Relaxed point defects in CuPN2 (I-42d)

Each is one defect in a periodic cell, named by the atoms that it adds and removes. Nearby atoms may have rearranged, and its site needn't be the most stable one. Unless it was free, the lattice is the bulk crystal's, which may come from another functional.

One N vacancy (Cu24N47P24, charge -3), loosely relaxed in r2SCAN+rVV10:
95
Lattice="4.447 -4.447 7.6851 -4.447 4.447 7.6851 -4.447 -8.894 0" pbc="T T T"
P -4.314 -8.633 0.085
N -0.72 -1.077 0.936
P -4.306 -6.926 1.819
P -0.011 -2.176 1.869
Cu -2.234 -4.525 1.987
N 1.14 -1.446 2.829
N -5.586 -7.442 2.946
N -1.091 -2.938 2.876
N -3.381 -5.838 3.052
Cu -4.379 -8.829 3.742
Cu -0.022 -4.456 3.813
Cu -4.486 -4.401 3.828
P -2.191 -2.212 3.85
P -2.243 -6.6 3.882
P -2.212 2.19 3.854
N 1.447 -3.326 4.73
N -1.485 -10 4.782
N -5.927 -5.57 4.778
N -2.915 -3.305 4.834
N -1.463 -1.099 4.815
N -2.98 1.098 4.836
N -2.932 -7.757 4.851
N -1.437 -5.543 4.873
P -6.712 -4.511 5.741
P 2.221 -4.42 5.72
P -2.2 -8.892 5.766
Cu -4.46 -6.669 5.777
Cu 0.029 -6.694 5.8
P -2.201 -4.426 5.789
Cu -4.455 -2.254 5.765
Cu 0.023 -2.22 5.76
P -2.223 0 5.772
N -7.865 -5.266 6.569
N 3.306 -3.681 6.615
N -3.322 -9.63 6.721
N -1.077 -8.179 6.73
N -3.314 -5.17 6.74
N 1.104 -5.169 6.689
N -5.556 -3.75 6.66
N -3.332 -0.748 6.735
N -1.113 0.727 6.745
N -1.101 -3.686 6.762
Cu -6.705 -6.569 7.642
Cu -2.17 -11.15 7.665
P -4.434 -8.901 7.683
P 0.012 -8.934 7.731
Cu -2.204 -6.677 7.685
Cu 2.278 -6.612 7.706
P -4.481 -4.452 7.663
P 0.029 -4.442 7.686
Cu -2.239 -2.227 7.713
P -4.442 -0.005 7.703
Cu -6.956 -2.448 7.839
N 0.777 -7.771 8.633
N -5.167 -5.582 8.625
N -0.706 -5.557 8.648
N -3.758 -3.34 8.643
N -0.72 -1.119 8.648
N -3.694 1.116 8.645
N -0.702 -10.029 8.664
N -3.694 -7.8 8.654
N 0.753 -3.336 8.652
N -5.185 -1.101 8.65
Cu -6.954 -4.228 9.443
Cu -2.168 -8.961 9.571
P -4.44 -6.666 9.59
P 0.036 -6.677 9.604
Cu -2.231 -4.45 9.58
Cu 2.267 -4.436 9.62
P -4.497 -2.229 9.612
P 0.015 -2.234 9.614
Cu -2.223 -0.002 9.603
N -1.103 -7.393 10.547
N -1.122 -2.98 10.549
N -3.34 -1.509 10.542
N -5.553 -7.394 10.554
N -3.327 -5.934 10.559
N 1.121 -5.937 10.587
N -5.554 -2.927 10.638
N 1.096 -1.503 10.593
P -2.217 -6.684 11.52
P -6.677 -6.649 11.499
Cu -4.454 -4.445 11.512
P -2.24 -2.241 11.511
Cu -0.011 -0.004 11.494
Cu 0.007 -4.442 11.55
N -1.529 -1.113 12.439
N -2.95 -7.797 12.451
N -1.484 -5.571 12.489
N -2.954 -3.359 12.49
Cu -0.087 -2.239 13.448
P -2.215 -4.466 13.461
Cu -4.387 -6.707 13.553
N -3.303 -5.211 14.436
N -1.109 -3.731 14.417

One N vacancy (Cu24N47P24, charge +1), loosely relaxed in r2SCAN+rVV10:
95
Lattice="4.447 -4.447 7.6851 -4.447 4.447 7.6851 -4.447 -8.894 0" pbc="T T T"
N -0.713 -1.139 0.896
Cu -2.191 -4.458 1.924
P 0.018 -2.241 1.889
P -4.312 -6.599 1.971
N 1.132 -1.458 2.835
N -5.487 -7.39 2.858
N -1.094 -2.954 2.864
N -3.335 -5.796 3.034
Cu -4.418 -8.873 3.741
P -6.625 -6.682 3.819
Cu 0.004 -4.434 3.828
P -2.192 -2.206 3.835
P -2.209 -6.634 3.905
Cu -4.429 -4.343 3.925
N -1.474 -9.991 4.797
N -2.955 -7.768 4.831
N -5.881 -5.553 4.758
N -2.922 -3.308 4.816
N 1.492 -3.316 4.795
N -1.437 -1.104 4.79
N -2.911 1.095 4.776
N -1.446 -5.548 4.862
P -6.665 -4.478 5.708
P 2.227 -4.447 5.742
P -2.213 -8.892 5.779
Cu -4.44 -6.674 5.796
Cu 0.023 -6.684 5.783
P -2.209 -4.425 5.796
Cu -4.449 -2.269 5.759
Cu 0.02 -2.221 5.774
P -2.198 -0.015 5.76
N -7.792 -5.328 6.563
N -3.308 -9.645 6.745
N -1.104 -8.153 6.745
N 1.122 -5.171 6.719
N -3.363 -5.15 6.722
N 3.378 -3.744 6.697
N -3.333 -0.75 6.7
N -1.096 0.721 6.727
N -5.649 -3.699 6.764
N -1.103 -3.689 6.756
P -8.784 -4.509 7.604
Cu -2.098 -11.147 7.725
P -4.429 -8.901 7.695
P 0.006 -8.875 7.71
Cu -6.638 -6.674 7.653
Cu 2.222 -6.67 7.661
Cu -2.232 -6.64 7.707
P -4.487 -4.438 7.694
P 0.02 -4.434 7.693
Cu -2.232 -2.212 7.709
P -4.45 -0.028 7.673
Cu -7.161 -2.52 7.842
N -3.71 -7.768 8.648
N -0.72 -5.548 8.646
N -3.745 -3.331 8.646
N -5.215 -1.124 8.619
N -3.694 1.091 8.624
N -0.724 -9.968 8.707
N 0.76 -7.768 8.656
N -5.22 -5.543 8.66
N 0.771 -3.335 8.653
N -0.723 -1.113 8.66
Cu -7.048 -4.221 9.477
Cu -2.235 -8.891 9.618
P -4.459 -6.651 9.602
P 0.018 -6.65 9.611
Cu -2.235 -4.446 9.589
Cu 2.347 -4.432 9.554
P -4.487 -2.221 9.595
P 0.011 -2.236 9.61
Cu -2.224 -0.013 9.613
N -5.635 -2.958 10.537
N -5.558 -7.402 10.568
N -1.107 -7.394 10.557
N -3.345 -5.921 10.57
N 1.137 -5.912 10.567
N -1.116 -2.973 10.56
N -3.37 -1.507 10.571
N 1.133 -1.505 10.567
P -6.661 -6.653 11.519
P -2.234 -6.67 11.517
Cu -0.002 -4.455 11.535
Cu -4.464 -4.409 11.531
P -2.244 -2.245 11.517
Cu -0.009 -0.024 11.494
N -2.969 -7.803 12.458
N -1.495 -5.584 12.506
N -2.969 -3.36 12.497
N -1.5 -1.123 12.465
Cu -0.005 -2.318 13.333
Cu -4.443 -6.689 13.538
P -2.228 -4.474 13.458
N -1.115 -3.721 14.402
N -3.329 -5.224 14.455

One N vacancy (Cu24N47P24, charge -1), loosely relaxed in r2SCAN+rVV10:
95
Lattice="4.447 -4.447 7.6851 -4.447 4.447 7.6851 -4.447 -8.894 0" pbc="T T T"
N -0.744 -1.216 0.869
P -4.232 -6.56 1.944
Cu -2.202 -4.471 1.918
P -0.009 -2.261 1.882
N -5.464 -7.365 2.842
N 1.106 -1.485 2.842
N -1.098 -2.983 2.884
N -3.337 -5.734 3.102
Cu -4.41 -8.853 3.72
P -2.229 -11.101 3.834
P -6.6 -6.685 3.799
P -2.185 -2.214 3.848
P -2.221 -6.598 3.908
Cu 0.011 -4.444 3.854
Cu -4.475 -4.294 3.921
N -5.876 -5.556 4.749
N -1.487 -9.986 4.786
N -2.954 -7.754 4.829
N -2.912 -3.292 4.848
N 1.498 -3.322 4.803
N -1.422 -1.112 4.796
N -2.887 1.082 4.751
N -1.436 -5.542 4.891
P -6.681 -4.509 5.707
P -2.189 -0.012 5.745
P -2.215 -8.88 5.766
Cu -4.448 -6.667 5.799
Cu 0.042 -6.68 5.788
P 2.245 -4.454 5.756
P -2.206 -4.417 5.808
Cu -4.48 -2.274 5.757
Cu 0.03 -2.226 5.782
N -7.807 -5.382 6.5
N -3.304 -9.635 6.74
N -1.107 -8.137 6.727
N 1.117 -5.171 6.715
N -3.355 -5.149 6.736
N 3.39 -3.773 6.701
N -3.324 -0.75 6.691
N -1.095 0.721 6.728
N -5.648 -3.723 6.752
N -1.1 -3.684 6.773
P -8.722 -4.545 7.637
Cu -2.062 -11.163 7.714
P -4.426 -8.9 7.69
P -0.017 -8.866 7.715
Cu -6.653 -6.655 7.659
Cu 2.21 -6.698 7.665
Cu -2.231 -6.641 7.712
P -4.5 -4.44 7.69
P 0.032 -4.433 7.697
Cu -2.239 -2.211 7.714
P -4.443 -0.033 7.665
Cu -7.138 -2.463 7.871
N 0.757 -7.753 8.647
N -3.758 -3.333 8.649
N -5.206 -1.123 8.615
N -3.689 1.069 8.632
N -0.744 -9.91 8.731
N -3.717 -7.766 8.65
N -5.219 -5.549 8.661
N -0.712 -5.54 8.655
N 0.777 -3.332 8.654
N -0.714 -1.115 8.654
Cu -7.086 -4.272 9.448
Cu 2.389 -4.407 9.546
Cu -2.244 -8.863 9.604
P -4.466 -6.652 9.606
P 0.031 -6.645 9.619
Cu -2.24 -4.448 9.585
P -4.498 -2.219 9.6
P 0.024 -2.235 9.612
Cu -2.216 -0.017 9.604
N -1.118 -2.974 10.549
N -5.565 -7.399 10.569
N -1.106 -7.366 10.561
N -3.352 -5.922 10.573
N 1.151 -5.914 10.575
N -5.63 -2.929 10.558
N -3.366 -1.506 10.563
N 1.132 -1.507 10.571
P -2.24 -6.675 11.523
Cu -4.487 -4.404 11.512
Cu -0.001 -4.447 11.546
P -2.243 -2.245 11.512
Cu -0.007 -0.022 11.483
N -2.968 -7.81 12.456
N -1.509 -5.58 12.503
N -2.972 -3.363 12.483
N -1.51 -1.127 12.453
Cu -0.052 -2.358 13.339
P -2.244 -4.475 13.46
Cu -4.438 -6.713 13.563
N -3.355 -5.206 14.442
N -1.115 -3.745 14.393

One P vacancy (Cu24N48P23, charge -5), loosely relaxed in r2SCAN+rVV10:
95
Lattice="4.447 -4.447 7.6851 -4.447 4.447 7.6851 -4.447 -8.894 0" pbc="T T T"
N -3.548 -7.593 0.969
N -0.889 -1.294 0.976
P -4.316 -6.637 1.88
Cu -2.223 -4.448 1.914
P -0.129 -2.257 1.883
N -5.484 -7.366 2.824
N 1.039 -1.53 2.829
N -3.314 -5.821 2.972
N -1.133 -3.076 2.971
Cu -4.442 -8.891 3.724
P -6.587 -6.682 3.801
P 2.14 -2.214 3.804
P -2.221 -6.628 3.855
Cu -0.031 -4.531 3.852
Cu -4.415 -4.359 3.851
P -2.225 -2.267 3.855
N -1.571 -9.975 4.718
N -5.809 -5.557 4.688
N 1.366 -3.337 4.694
N -2.874 1.08 4.717
N -2.977 -7.748 4.798
N -1.468 -1.145 4.795
N -1.486 -5.562 4.881
N -2.961 -3.33 4.883
P -2.241 -8.899 5.709
P -2.206 0.003 5.708
Cu -4.45 -6.667 5.763
Cu 0.039 -6.683 5.799
P -6.632 -4.578 5.775
P -2.224 -4.448 5.816
P 2.185 -4.319 5.783
Cu -4.49 -2.215 5.798
Cu 0.004 -2.228 5.766
N -3.347 -9.607 6.709
N -1.13 -8.166 6.692
N -7.61 -5.346 6.659
N 1.032 -5.149 6.683
N -5.485 -3.75 6.687
N 3.152 -3.554 6.681
N -3.319 -0.73 6.687
N -1.104 0.713 6.711
N -3.309 -5.208 6.787
N -1.142 -3.688 6.79
Cu -2.225 -11.033 7.628
Cu -2.224 2.15 7.624
P -0.008 -8.892 7.662
Cu -2.2 -6.698 7.702
Cu 2.149 -6.67 7.733
P -4.453 -4.455 7.71
P 0.003 -4.439 7.709
Cu -6.589 -2.213 7.72
Cu -2.246 -2.193 7.701
P -4.438 -0.002 7.662
P -0.002 0 7.685
N 0.72 -7.761 8.614
N -5.166 -1.13 8.617
N -0.714 -9.934 8.676
N -3.729 -7.78 8.656
N -0.738 -5.55 8.679
N -5.168 -5.549 8.69
N -3.708 -3.342 8.676
N 0.72 -3.344 8.688
N -0.719 -1.112 8.659
N -3.729 1.041 8.675
Cu -7.061 -4.727 9.111
Cu 2.616 -4.161 9.101
Cu -2.231 -8.91 9.568
P -4.474 -6.673 9.634
P 0.018 -6.672 9.625
Cu -2.223 -4.448 9.649
P -4.464 -2.222 9.625
P 0.026 -2.223 9.634
Cu -2.215 0.013 9.568
N -1.132 -7.409 10.54
N -3.316 -1.486 10.544
N -5.585 -7.408 10.575
N -3.35 -5.962 10.602
N 1.082 -5.992 10.631
N -5.53 -2.903 10.628
N -1.099 -2.932 10.6
N 1.137 -1.488 10.576
P -2.228 -6.715 11.548
Cu -4.485 -4.459 11.523
Cu 0.039 -4.433 11.524
P -2.22 -2.179 11.55
Cu -0.001 0.001 11.61
N -2.897 -7.841 12.492
N -1.496 -5.561 12.463
N -2.952 -3.33 12.469
N -1.55 -1.05 12.492
P -2.225 -4.448 13.433
Cu -4.15 -7.072 13.946
Cu -0.29 -1.858 13.921
N -3.358 -5.159 14.36
N -1.092 -3.74 14.363

One interstitial Cu atom (Cu25N48P24, charge +1), loosely relaxed in r2SCAN+rVV10:
97
Lattice="4.447 -4.447 7.6851 -4.447 4.447 7.6851 -4.447 -8.894 0" pbc="T T T"
Cu -2.162 -4.307 0.825
N -3.713 -7.776 0.939
N -0.716 -1.113 0.94
P -4.469 -6.684 1.902
P 0.032 -2.217 1.896
N -5.59 -7.421 2.846
N 1.141 -1.478 2.848
N -3.391 -6.009 2.937
N -1.064 -2.898 2.918
Cu -2.181 -4.491 2.951
Cu 0.109 -4.462 3.841
Cu -4.526 -4.419 3.835
P -2.211 -2.158 3.847
Cu 0 -0.003 3.795
P -2.248 -6.75 3.862
N -1.481 -10.015 4.788
N -2.996 -7.839 4.8
N -5.933 -5.564 4.784
N -1.521 -5.593 4.816
N -2.94 -3.304 4.806
N 1.493 -3.317 4.79
N -1.458 -1.065 4.782
N -2.961 1.122 4.792
Cu -0.008 -6.676 5.731
P -6.669 -4.45 5.741
P 2.224 -4.433 5.744
Cu -4.448 -2.225 5.733
P -2.193 0.031 5.744
P -2.253 -8.939 5.751
Cu -4.453 -6.671 5.77
P -2.231 -4.444 5.78
Cu -0.005 -2.222 5.753
N -3.35 -9.663 6.724
N -1.164 -8.163 6.691
N -7.781 -5.182 6.701
N -3.348 -5.184 6.71
N 1.086 -5.16 6.686
N -5.556 -3.713 6.703
N -1.116 -3.698 6.709
N 3.334 -3.706 6.713
N -3.28 -0.748 6.684
N -1.098 0.752 6.72
P -0.065 -8.886 7.639
P -4.37 -0.02 7.636
Cu -6.666 -6.658 7.662
Cu -2.228 -6.66 7.666
Cu 2.205 -6.485 7.69
P -4.455 -4.452 7.677
P -0.01 -4.427 7.674
Cu -6.682 -2.274 7.66
Cu -2.221 -2.233 7.682
Cu 2.228 -2.231 7.679
P 0 -0.004 7.68
N 0.659 -7.72 8.547
N -0.738 -9.996 8.638
N -3.701 -7.785 8.63
N -5.189 -5.564 8.63
N -0.758 -5.527 8.636
N -3.703 -3.354 8.638
N 0.734 -3.323 8.63
N -5.119 -1.158 8.566
N -0.747 -1.106 8.64
N -3.69 1.103 8.626
Cu -2.233 -8.899 9.596
P -4.444 -6.675 9.585
P -0.02 -6.645 9.583
Cu -6.663 -4.444 9.582
Cu -2.228 -4.44 9.591
Cu 2.214 -4.449 9.578
P -4.44 -2.246 9.595
P -0.004 -2.217 9.594
Cu -2.214 -0.001 9.604
N -5.552 -7.412 10.547
N -1.116 -7.398 10.54
N 1.113 -5.93 10.542
N -3.34 -5.934 10.55
N -5.568 -2.97 10.553
N -1.111 -2.958 10.557
N -3.339 -1.497 10.554
N 1.104 -1.479 10.555
P -6.657 -6.669 11.502
P -2.233 -6.674 11.504
Cu -4.441 -4.452 11.514
Cu 0.001 -4.438 11.511
P -2.216 -2.219 11.514
P 2.214 -2.221 11.505
Cu -0.004 0.003 11.516
N -2.959 -7.786 12.467
N -1.484 -5.568 12.459
N -2.961 -3.323 12.476
N -1.488 -1.103 12.476
Cu -4.444 -6.686 13.432
P -2.221 -4.452 13.395
Cu -0.002 -2.215 13.441
N -3.362 -5.165 14.364
N -1.077 -3.744 14.364
P -4.44 -8.89 15.344

Cu in place of one P atom (Cu25N48P23, charge -4), loosely relaxed in r2SCAN+rVV10:
96
Lattice="4.447 -4.447 7.6851 -4.447 4.447 7.6851 -4.447 -8.894 0" pbc="T T T"
N -3.444 -7.613 1.125
N -0.993 -1.276 1.118
P -4.301 -6.634 1.94
Cu -2.222 -4.45 1.918
P -0.142 -2.261 1.936
N -5.477 -7.371 2.861
N 1.033 -1.525 2.86
N -3.311 -5.806 3.007
N -1.134 -3.089 3
Cu -4.442 -8.894 3.794
P -6.587 -6.673 3.814
P 2.141 -2.224 3.811
P -2.216 -6.628 3.879
Cu -0.034 -4.557 3.855
Cu -4.41 -4.335 3.854
P -2.227 -2.269 3.878
N -1.562 -9.991 4.738
N -5.793 -5.547 4.686
N 1.351 -3.348 4.688
N -2.881 1.095 4.742
N -2.967 -7.755 4.816
N -1.475 -1.139 4.812
N -1.48 -5.566 4.901
N -2.962 -3.327 4.902
P -2.236 -8.906 5.73
P -6.631 -4.57 5.733
P 2.186 -4.328 5.736
P -2.207 0.007 5.73
Cu -4.452 -6.675 5.781
Cu 0.053 -6.681 5.805
P -2.221 -4.448 5.83
Cu -4.498 -2.217 5.804
Cu 0.009 -2.222 5.781
N -7.627 -5.432 6.523
N 3.18 -3.472 6.535
N -3.34 -9.618 6.721
N -1.116 -8.18 6.706
N 1.085 -5.149 6.696
N -5.534 -3.749 6.701
N -3.328 -0.719 6.703
N -1.104 0.719 6.723
N -3.322 -5.201 6.786
N -1.124 -3.695 6.789
Cu -2.224 -11.108 7.692
P 0.002 -8.908 7.674
Cu -6.66 -6.679 7.685
Cu -2.196 -6.693 7.704
Cu 2.213 -6.699 7.66
P -4.47 -4.452 7.702
Cu -8.877 -4.445 7.682
P 0.025 -4.444 7.702
Cu -6.657 -2.195 7.655
Cu -2.245 -2.2 7.705
P -4.446 0.01 7.674
P 0.002 -0.002 7.685
N 0.738 -7.778 8.616
N -5.181 -1.118 8.62
N -0.691 -9.984 8.671
N -3.718 -7.787 8.658
N -5.174 -5.564 8.681
N -0.711 -5.556 8.669
N -3.731 -3.339 8.666
N 0.732 -3.332 8.679
N -0.724 -1.108 8.661
N -3.75 1.09 8.666
Cu -6.828 -4.65 9.405
Cu 2.392 -4.242 9.403
Cu -2.21 -8.927 9.554
P -4.465 -6.686 9.632
P 0.035 -6.682 9.617
Cu -2.22 -4.45 9.614
P -4.477 -2.215 9.616
P 0.023 -2.212 9.632
Cu -2.235 0.029 9.553
N -1.121 -7.412 10.523
N -3.323 -1.486 10.526
N -5.582 -7.411 10.578
N -3.339 -5.956 10.579
N 1.092 -5.992 10.633
N -5.535 -2.904 10.632
N -1.105 -2.941 10.578
N 1.138 -1.485 10.582
P -2.213 -6.706 11.521
Cu -4.49 -4.478 11.517
Cu 0.05 -4.418 11.518
P -2.232 -2.192 11.523
Cu -0.001 -0.001 11.571
N -1.482 -5.556 12.447
N -2.892 -7.836 12.456
N -2.961 -3.34 12.451
N -1.553 -1.061 12.457
P -2.222 -4.451 13.414
Cu -4.243 -6.836 13.628
Cu -0.207 -2.067 13.625
N -3.344 -5.17 14.358
N -1.103 -3.731 14.361

P in place of one Cu atom (Cu23N48P25, charge +2), loosely relaxed in r2SCAN+rVV10:
96
Lattice="4.447 -4.447 7.6851 -4.447 4.447 7.6851 -4.447 -8.894 0" pbc="T T T"
P 0 -0.007 0.003
N -3.693 -7.751 0.937
N -0.714 -1.095 1.011
P -4.391 -6.589 1.854
Cu -2.204 -4.4 1.876
P 0.003 -2.269 1.92
N 1.194 -1.62 2.829
N -5.481 -7.356 2.919
N -3.311 -5.877 2.858
N -1.113 -2.97 2.896
P -4.344 -8.565 3.791
P -2.169 -6.586 3.794
Cu 0.013 -4.445 3.835
Cu -4.472 -4.448 3.854
P -2.257 -2.259 3.85
N -1.492 -10.007 4.773
N -2.952 -7.739 4.765
N -5.93 -5.566 4.84
N -1.469 -5.549 4.814
N -2.997 -3.386 4.791
N 1.495 -3.352 4.829
N -2.953 1.081 4.79
N -1.576 -1.203 4.872
Cu -4.433 -6.705 5.733
Cu 0.015 -6.66 5.737
Cu -0.013 -2.217 5.706
P -2.196 -8.932 5.776
P -2.239 -4.452 5.78
P 2.23 -4.473 5.778
P -6.677 -4.44 5.793
Cu -4.461 -2.246 5.755
P -2.253 -0.04 5.781
N -3.345 -9.632 6.692
N -1.12 -8.137 6.698
N -7.778 -5.2 6.749
N -3.36 -5.212 6.727
N 1.113 -5.202 6.733
N -1.12 -3.717 6.728
N 3.335 -3.718 6.739
N -3.366 -0.759 6.732
N -1.124 0.716 6.715
N -5.568 -3.715 6.753
P 0.005 -8.864 7.655
Cu -2.22 -6.67 7.681
Cu 2.247 -6.663 7.693
P -4.463 -4.463 7.707
P -0.004 -4.46 7.683
Cu -6.671 -2.197 7.663
Cu -2.233 -2.238 7.689
Cu 2.216 -2.221 7.695
P -4.473 -0.013 7.673
P -0.005 -0.009 7.681
Cu -2.219 2.186 7.703
N -0.748 -9.978 8.618
N -3.709 -7.783 8.622
N 0.735 -7.774 8.632
N -0.746 -5.563 8.644
N 0.754 -3.351 8.646
N -3.708 -3.349 8.645
N -5.203 -1.122 8.639
N -0.726 -1.127 8.635
N -3.724 1.086 8.627
N -5.216 -5.562 8.681
Cu -2.242 -8.892 9.622
P -4.44 -6.688 9.611
P -0.009 -6.673 9.601
Cu -2.222 -4.457 9.602
Cu 2.242 -4.423 9.639
P -4.434 -2.224 9.584
P 0.002 -2.239 9.598
Cu -2.208 -0.006 9.596
Cu -6.803 -4.459 9.742
N -5.566 -2.959 10.541
N -5.506 -7.467 10.592
N -1.116 -7.421 10.562
N -3.331 -5.944 10.566
N 1.109 -5.945 10.561
N -1.106 -2.962 10.561
N -3.337 -1.486 10.558
N 1.138 -1.503 10.556
P -2.224 -6.68 11.53
Cu -4.442 -4.459 11.518
Cu -0.018 -4.459 11.51
P -2.222 -2.225 11.519
Cu 0.032 -0.036 11.542
P -2.189 2.152 11.53
P 2.19 -2.202 11.577
N -2.958 -7.79 12.503
N -1.485 -5.565 12.484
N -2.968 -3.338 12.468
N -1.477 -1.123 12.489
P -2.227 -4.444 13.427
Cu -4.453 -6.68 13.465
Cu 0.012 -2.226 13.462
N -3.348 -5.174 14.386
N -1.125 -3.707 14.4
